Relaxed structures: P21 HfZrO4(10-2) [ferroelectric hafnia (210)] on Cm ScAl3N4(010) [wurtzite (11-20)]

2 cells of HfZrO4(10-2) on 2 of ScAl3N4(010), with [010] along [101]; the film is strained by −0.1% and −1.6% in the plane and +0.9% along its normal. The learned potential PET-MAD placed the film on the substrate, for up to three pairs of terminations. DFT then relaxed up to 6 Å on each side of the interface, with the rest of the substrate held and the rest of the film rigid, and the same atoms of each slab alone.

The strained slab of P21 HfZrO4(10-2) [ferroelectric hafnia (210)] alone (32 Hf, 128 O and 32 Zr atoms), relaxed in r2SCAN+rVV10:
192
Lattice="0.0003 10.1111 0 -11.1839 0 0 0 0 32" pbc="T T F"
O -8.732 2.718 6.812
O -8.732 7.773 6.812
O -3.026 2.475 6.879
O -3.025 7.531 6.879
Zr -7.213 1.677 7.477
Zr -7.212 6.732 7.477
O -5.647 2.907 7.661
Hf -1.687 3.621 7.696
O -5.647 7.963 7.661
Hf -1.686 8.677 7.696
O -5.492 0.412 7.823
O -0.105 2.436 7.829
O -5.492 5.467 7.823
O -0.105 7.492 7.829
O -0.029 4.955 7.928
O -0.029 10.011 7.927
O -7.942 4.995 8.242
O -7.942 10.05 8.242
Zr -9.615 3.76 8.291
Zr -9.614 8.816 8.291
Hf -4.053 1.681 8.401
Hf -4.053 6.736 8.401
O -2.746 0.019 8.606
O -2.747 5.074 8.606
O -7.555 2.482 9.318
Hf -6.168 4.181 9.253
O -7.555 7.537 9.318
Hf -6.168 9.236 9.253
O -2.207 2.565 9.393
O -2.207 7.62 9.393
Zr -0.386 1.304 9.526
Zr -0.386 6.36 9.526
O -10.01 2.672 10.008
O -10.01 7.728 10.009
O -4.711 2.871 10.09
O -4.711 7.927 10.09
O -9.878 0.158 10.194
O -9.877 5.214 10.194
O -4.633 0.361 10.281
O -4.634 5.416 10.281
Zr -3.041 4.143 10.649
O -1.116 4.723 10.622
Zr -3.041 9.198 10.649
O -1.116 9.778 10.622
Hf -8.441 1.486 10.943
O -7.242 4.839 10.908
Hf -8.441 6.541 10.943
O -7.242 9.895 10.907
O -0.598 2.179 11.663
Hf -10.671 3.984 11.705
O -0.598 7.234 11.663
Hf -10.67 9.039 11.705
Zr -4.891 1.554 11.985
O -6.765 2.264 11.993
Zr -4.891 6.61 11.985
O -6.765 7.32 11.993
O -3.205 2.807 12.288
O -3.205 7.863 12.288
O -3.104 0.276 12.472
O -9.143 2.787 12.484
O -3.104 5.331 12.472
O -9.142 7.842 12.484
O -9.059 0.269 12.638
O -9.059 5.324 12.638
O -5.488 4.764 12.934
O -5.488 9.819 12.934
Zr -7.381 4.066 12.963
Zr -7.381 9.121 12.963
Hf -1.621 1.53 13.258
O -0.519 4.758 13.259
Hf -1.621 6.586 13.258
O -0.518 9.813 13.259
O -4.942 2.239 14.048
Hf -3.827 4.063 14.046
O -4.941 7.294 14.048
Hf -3.827 9.118 14.046
Zr -9.263 1.538 14.345
Zr -9.263 6.593 14.345
O -11.164 2.218 14.387
O -11.163 7.274 14.387
O -7.594 2.813 14.673
O -7.594 7.869 14.673
O -7.504 0.276 14.821
O -2.359 2.787 14.833
O -7.504 5.331 14.821
O -2.358 7.842 14.833
O -2.275 0.269 14.987
O -2.275 5.324 14.987
Zr -0.597 4.066 15.312
O -9.888 4.764 15.283
Zr -0.597 9.121 15.312
O -9.887 9.819 15.283
Hf -6.021 1.53 15.607
O -4.919 4.758 15.608
Hf -6.021 6.586 15.607
O -4.918 9.813 15.608
O -9.342 2.239 16.397
Hf -8.227 4.063 16.394
O -9.341 7.294 16.397
Hf -8.227 9.118 16.394
Zr -2.479 1.538 16.694
O -4.38 2.218 16.735
Zr -2.479 6.593 16.694
O -4.379 7.274 16.735
O -0.81 2.813 17.022
O -0.81 7.869 17.022
O -0.72 0.276 17.17
O -6.758 2.787 17.182
O -0.72 5.331 17.17
O -6.758 7.842 17.182
O -6.675 0.269 17.335
O -6.674 5.324 17.335
O -3.104 4.764 17.631
O -3.103 9.819 17.631
Zr -4.997 4.066 17.66
Zr -4.997 9.121 17.66
Hf -10.421 1.53 17.956
O -9.319 4.758 17.957
Hf -10.421 6.586 17.956
O -9.318 9.813 17.957
O -2.558 2.239 18.746
Hf -1.443 4.063 18.743
O -2.558 7.294 18.746
Hf -1.443 9.118 18.743
Zr -6.879 1.538 19.043
Zr -6.879 6.593 19.043
O -8.779 2.218 19.084
O -8.779 7.274 19.084
O -5.21 2.813 19.37
O -5.21 7.869 19.37
O -5.12 0.276 19.518
O -11.158 2.787 19.53
O -5.12 5.331 19.518
O -11.158 7.842 19.53
O -11.075 0.269 19.684
O -11.074 5.324 19.684
Zr -9.375 4.077 20.015
O -7.499 4.788 20.011
Zr -9.375 9.133 20.015
O -7.499 9.844 20.011
Hf -3.584 1.456 20.292
O -2.479 4.715 20.345
Hf -3.584 6.512 20.292
O -2.479 9.771 20.345
O -7.025 2.313 21.098
Hf -5.82 4.014 21.054
O -7.025 7.369 21.098
Hf -5.819 9.07 21.054
Zr -0.045 1.607 21.342
Zr -0.044 6.663 21.342
O -1.959 2.208 21.381
O -1.959 7.264 21.381
O -9.637 2.881 21.718
O -9.637 7.936 21.718
O -4.38 2.688 21.809
O -4.38 7.743 21.809
O -9.563 0.332 21.903
O -9.563 5.387 21.903
O -4.261 0.148 22.004
O -4.261 5.203 22.004
Zr -2.699 3.836 22.474
Zr -2.699 8.892 22.474
O -0.878 0.031 22.611
O -0.878 5.087 22.611
Hf -8.1 1.647 22.743
O -6.716 5.008 22.676
Hf -8.1 6.703 22.743
O -6.716 10.063 22.676
O -0.328 2.538 23.402
O -0.327 7.593 23.402
Hf -10.215 4.198 23.6
Hf -10.214 9.254 23.6
Zr -4.641 1.241 23.717
Zr -4.641 6.296 23.717
O -6.322 2.459 23.764
O -6.322 7.514 23.764
O -3.047 2.427 24.09
O -3.047 7.483 24.09
O -8.767 2.933 24.18
O -2.976 4.968 24.176
O -8.767 7.989 24.18
O -2.976 10.024 24.176
O -8.626 0.37 24.334
Hf -1.389 1.095 24.306
O -8.626 5.426 24.334
Hf -1.388 6.151 24.306
Zr -7.049 4.206 24.506
Zr -7.049 9.262 24.506
O -0.058 4.99 25.13
O -0.058 10.046 25.13
O -5.533 0.175 25.197
O -5.533 5.231 25.197
